Relaxed surfaces of Al13Fe9Ge2 (C2/m)

Miller indices refer to the conventional cell with roughly a = 12.7 Å, b = 4.2 Å, c = 11.2 Å, beta = 90.0°. A slab's termination, or an adsorbate's site, needn't be the most stable one. Unless it was free, the lattice is the bulk crystal's, which may come from another functional.

A (001) slab (26 Al, 18 Fe and 4 Ge atoms), relaxed in r2SCAN with the first 16 atoms held:
48
Lattice="4.2169 0 0 0 12.6821 0 0 0 23.7416" pbc="T T F"
Al 0 0 9.752
Al 2.108 2.114 9.784
Al 2.108 6.341 9.752
Al 0 8.455 9.784
Fe 0 2.142 11.218
Fe 2.108 4.226 11.249
Fe 0 6.315 11.212
Fe 2.108 8.483 11.218
Fe 0 10.567 11.249
Fe 2.108 12.656 11.212
Al 0 0.051 12.421
Al 2.108 2.062 12.434
Ge 0 4.228 12.394
Al 2.108 6.392 12.421
Al 0 8.404 12.434
Ge 2.108 10.569 12.394
Ge 2.108 2.111 7.021
Ge 0 8.452 7.021
Al 0 4.28 7.078
Al 2.108 6.289 7.088
Al 2.108 10.621 7.078
Al 0 12.63 7.088
Fe 0 2.115 8.243
Fe 2.108 8.456 8.243
Fe 2.108 0.03 8.273
Fe 2.108 4.194 8.269
Fe 0 6.371 8.273
Fe 0 10.535 8.269
Al 0 4.223 9.731
Al 2.108 10.564 9.731
Al 2.108 4.23 14.05
Al 0 10.571 14.05
Al 0 2.134 14.072
Al 0 6.318 14.071
Al 2.108 8.475 14.072
Al 2.108 12.659 14.071
Fe 2.108 2.125 15.39
Fe 2.108 6.329 15.394
Fe 0 8.466 15.39
Fe 0 12.67 15.394
Fe 0 4.227 15.464
Fe 2.108 10.568 15.464
Al 2.108 0.019 16.681
Al 0 2.095 16.681
Al 2.108 4.226 16.686
Al 0 6.361 16.681
Al 2.108 8.436 16.681
Al 0 10.567 16.686
